Relaxed structures: P63/mmc AlTi4N3(0001) on Fm-3m Al(111)

12 cells of AlTi4N3(0001) on 13 of Al(111), with [1-100] along [3-41]; the film is strained by −1.7% and −1.7% in the plane and +1.2% along its normal. The learned potential PET-MAD placed the film on the substrate, for up to three pairs of terminations. DFT then relaxed up to 6 Å on each side of the interface, with the rest of the substrate held and the rest of the film rigid, and the same atoms of each slab alone.

The interface (90 Al, 36 N and 48 Ti atoms), relaxed in r2SCAN+rVV10:
174
Lattice="-2.8127 9.7434 0 -7.0317 -7.3076 0 0 0 38.4" pbc="T T F"
Al -7.033 -4.069 7.561
Al -4.221 -4.069 7.561
Al -8.44 -1.633 7.561
Al -5.627 -1.633 7.561
Al -2.814 -1.633 7.561
Al -7.033 0.803 7.561
Al -4.221 0.803 7.561
Al -1.408 0.803 7.561
Al -8.44 3.239 7.561
Al -5.627 3.239 7.561
Al -2.814 3.239 7.561
Al -4.221 5.675 7.561
Al -2.814 8.111 7.561
Al -7.03 -5.688 9.879
Al -5.624 -3.252 9.879
Al -7.03 -0.816 9.879
Al -4.217 -0.816 9.879
Al -1.405 -0.816 9.879
Al -8.436 1.62 9.879
Al -5.624 1.62 9.879
Al -2.811 1.62 9.879
Al -7.03 4.056 9.879
Al -4.217 4.056 9.879
Al -1.405 4.056 9.879
Al -5.624 6.492 9.879
Al -2.811 6.492 9.879
Al -5.625 -4.872 12.176
Al -7.032 -2.436 12.176
Al -4.219 -2.436 12.176
Al -8.438 0 12.176
Al -5.625 0 12.176
Al -2.813 0 12.176
Al 0 0 12.176
Al -7.032 2.436 12.176
Al -4.219 2.436 12.176
Al -1.406 2.436 12.176
Al -5.625 4.872 12.176
Al -2.813 4.872 12.176
Al -4.219 7.308 12.176
Al -7.032 -4.06 14.472
Al -4.219 -4.06 14.472
Al -8.438 -1.624 14.472
Al -5.625 -1.624 14.472
Al -2.813 -1.624 14.472
Al -7.032 0.812 14.472
Al -4.219 0.812 14.472
Al -1.406 0.812 14.472
Al -8.438 3.248 14.472
Al -5.625 3.248 14.472
Al -2.813 3.248 14.472
Al -4.219 5.684 14.472
Al -2.813 8.12 14.472
Al -5.595 -3.256 16.743
Al -5.658 1.591 16.745
Al -8.456 1.66 16.739
Al -7.005 4.068 16.743
Al -2.824 6.542 16.747
Al -7.048 -5.632 16.778
Al -7.062 -0.841 16.779
Al -4.24 -0.834 16.784
Al -1.421 -0.788 16.779
Al -2.846 1.602 16.752
Al -4.191 4.065 16.78
Al -1.411 4.079 16.761
Al -5.612 6.502 16.787
Al -7.04 2.454 19.044
Al -5.444 -5.121 19.061
Al -6.893 -3.015 19.056
Al -4.097 -2.663 19.141
Al -5.784 -0.406 19.115
Al -3.095 0.026 19.142
Al -8.332 0.34 19.069
Al -0.326 0.37 19.113
Al -4.561 2.404 19.069
Al -2.022 2.648 19.068
Al -5.195 4.971 19.114
Al -2.376 5.333 19.077
Al -4.089 7.559 19.145
Ti -5.146 -3.992 21.402
Ti -7.309 -1.953 21.382
Ti -4.451 -1.183 21.386
Ti -1.628 -0.423 21.387
Ti -6.59 0.844 21.365
Ti -3.71 1.588 21.405
Ti -0.858 2.433 21.376
Ti -8.652 2.847 21.358
Ti -5.88 3.63 21.363
Ti -3.097 4.395 21.378
Ti -5.187 6.493 21.387
Ti -2.413 7.286 21.406
N -5.655 -2.399 22.538
N -2.081 1.225 22.537
N -1.416 4.061 22.506
N -3.544 6.057 22.541
N -2.812 8.934 22.548
N -6.303 -5.272 22.551
N -2.824 -1.62 22.551
N -7.766 -0.373 22.552
N -4.94 0.422 22.551
N -7.045 2.442 22.569
N -4.247 3.22 22.554
N -6.344 5.273 22.55
Ti -6.815 -3.638 23.759
Ti -4 -2.829 23.767
Ti -6.11 -0.803 23.758
Ti -3.283 0.003 23.767
Ti -0.47 0.817 23.758
Ti -8.219 1.22 23.758
Ti -5.401 2.029 23.76
Ti -2.574 2.848 23.759
Ti -7.51 4.066 23.758
Ti -4.701 4.866 23.758
Ti -1.891 5.673 23.759
Ti -4.001 7.71 23.767
N -5.168 -4.053 25.033
N -7.278 -2.024 25.033
N -4.466 -1.21 25.034
N -1.647 -0.403 25.034
N -6.576 0.818 25.039
N -3.757 1.628 25.033
N -0.944 2.44 25.032
N -8.681 2.847 25.039
N -5.871 3.655 25.04
N -3.059 4.466 25.034
N -5.17 6.496 25.034
N -2.357 7.309 25.034
Ti -6.341 -5.273 26.293
Ti -5.638 -2.431 26.293
Ti -2.825 -1.619 26.293
Ti -7.747 -0.401 26.293
Ti -4.934 0.411 26.293
Ti -2.122 1.223 26.293
Ti -7.044 2.441 26.293
Ti -4.231 3.253 26.293
Ti -1.419 4.065 26.293
Ti -6.341 5.283 26.293
Ti -3.528 6.095 26.293
Ti -2.825 8.937 26.293
N -6.809 -3.652 27.504
N -3.996 -2.84 27.504
N -6.106 -0.81 27.504
N -3.293 0.002 27.504
N -0.481 0.814 27.504
N -8.216 1.22 27.504
N -5.403 2.032 27.504
N -2.59 2.844 27.504
N -7.512 4.062 27.504
N -4.7 4.874 27.504
N -1.887 5.686 27.504
N -3.996 7.715 27.504
Ti -5.167 -4.058 28.676
Ti -7.276 -2.028 28.676
Ti -4.464 -1.216 28.676
Ti -1.651 -0.404 28.676
Ti -6.573 0.814 28.676
Ti -3.76 1.626 28.676
Ti -0.948 2.438 28.676
Ti -8.683 2.844 28.676
Ti -5.87 3.656 28.676
Ti -3.057 4.468 28.676
Ti -5.167 6.498 28.676
Ti -2.354 7.31 28.676
Al -6.334 -5.277 30.909
Al -5.631 -2.435 30.909
Al -2.818 -1.623 30.909
Al -7.74 -0.405 30.909
Al -4.928 0.406 30.909
Al -2.115 1.218 30.909
Al -7.037 2.436 30.909
Al -4.225 3.248 30.909
Al -1.412 4.06 30.909
Al -6.334 5.278 30.909
Al -3.521 6.09 30.909
Al -2.818 8.932 30.909

The strained slab of P63/mmc AlTi4N3(0001) alone (12 Al, 36 N and 48 Ti atoms), relaxed in r2SCAN+rVV10:
96
Lattice="-2.8127 9.7434 0 -7.0317 -7.3076 0 0 0 23.04" pbc="T T F"
Ti -5.165 -4.06 6.781
Ti -7.274 -2.03 6.781
Ti -4.461 -1.218 6.781
Ti -1.649 -0.406 6.781
Ti -6.571 0.812 6.781
Ti -3.758 1.624 6.781
Ti -0.945 2.436 6.781
Ti -8.68 2.842 6.781
Ti -5.868 3.654 6.781
Ti -3.055 4.466 6.781
Ti -5.165 6.496 6.781
Ti -2.352 7.308 6.781
N -6.336 -5.277 7.921
N -5.633 -2.436 7.921
N -2.82 -1.624 7.921
N -7.742 -0.406 7.921
N -4.93 0.406 7.921
N -2.117 1.218 7.921
N -7.039 2.436 7.921
N -4.226 3.248 7.921
N -1.414 4.06 7.921
N -6.336 5.278 7.921
N -3.523 6.09 7.921
N -2.82 8.932 7.921
Ti -6.802 -3.654 9.141
Ti -3.99 -2.842 9.141
Ti -6.099 -0.812 9.141
Ti -3.287 0 9.141
Ti -0.474 0.812 9.141
Ti -8.209 1.218 9.141
Ti -5.396 2.03 9.141
Ti -2.583 2.842 9.141
Ti -7.506 4.06 9.141
Ti -4.693 4.872 9.141
Ti -1.88 5.683 9.141
Ti -3.99 7.713 9.141
N -5.162 -4.06 10.42
N -7.272 -2.03 10.42
N -4.459 -1.218 10.42
N -1.646 -0.406 10.42
N -6.568 0.812 10.42
N -3.756 1.624 10.42
N -0.943 2.436 10.42
N -8.678 2.842 10.42
N -5.865 3.654 10.42
N -3.053 4.466 10.42
N -5.162 6.496 10.42
N -2.349 7.308 10.42
Ti -6.336 -5.276 11.673
Ti -5.633 -2.434 11.673
Ti -2.821 -1.623 11.673
Ti -7.743 -0.405 11.673
Ti -4.93 0.407 11.673
Ti -2.117 1.219 11.673
Ti -7.039 2.437 11.673
Ti -4.227 3.249 11.673
Ti -1.414 4.061 11.673
Ti -6.336 5.279 11.673
Ti -3.524 6.091 11.673
Ti -2.821 8.933 11.673
N -6.805 -3.656 12.885
N -3.992 -2.844 12.885
N -6.101 -0.814 12.885
N -3.289 -0.002 12.885
N -0.476 0.81 12.885
N -8.211 1.216 12.885
N -5.398 2.028 12.885
N -2.586 2.84 12.885
N -7.508 4.058 12.885
N -4.695 4.87 12.885
N -1.882 5.682 12.885
N -3.992 7.712 12.885
Ti -5.162 -4.062 14.056
Ti -7.272 -2.032 14.056
Ti -4.459 -1.22 14.056
Ti -1.646 -0.408 14.056
Ti -6.569 0.81 14.056
Ti -3.756 1.622 14.056
Ti -0.943 2.434 14.056
Ti -8.678 2.84 14.056
Ti -5.865 3.652 14.056
Ti -3.053 4.464 14.056
Ti -5.162 6.494 14.056
Ti -2.35 7.306 14.056
Al -6.33 -5.281 16.289
Al -5.626 -2.439 16.289
Al -2.814 -1.627 16.289
Al -7.736 -0.409 16.289
Al -4.923 0.403 16.289
Al -2.111 1.215 16.289
Al -7.033 2.433 16.289
Al -4.22 3.245 16.289
Al -1.407 4.057 16.289
Al -6.33 5.275 16.289
Al -3.517 6.087 16.289
Al -2.814 8.928 16.289
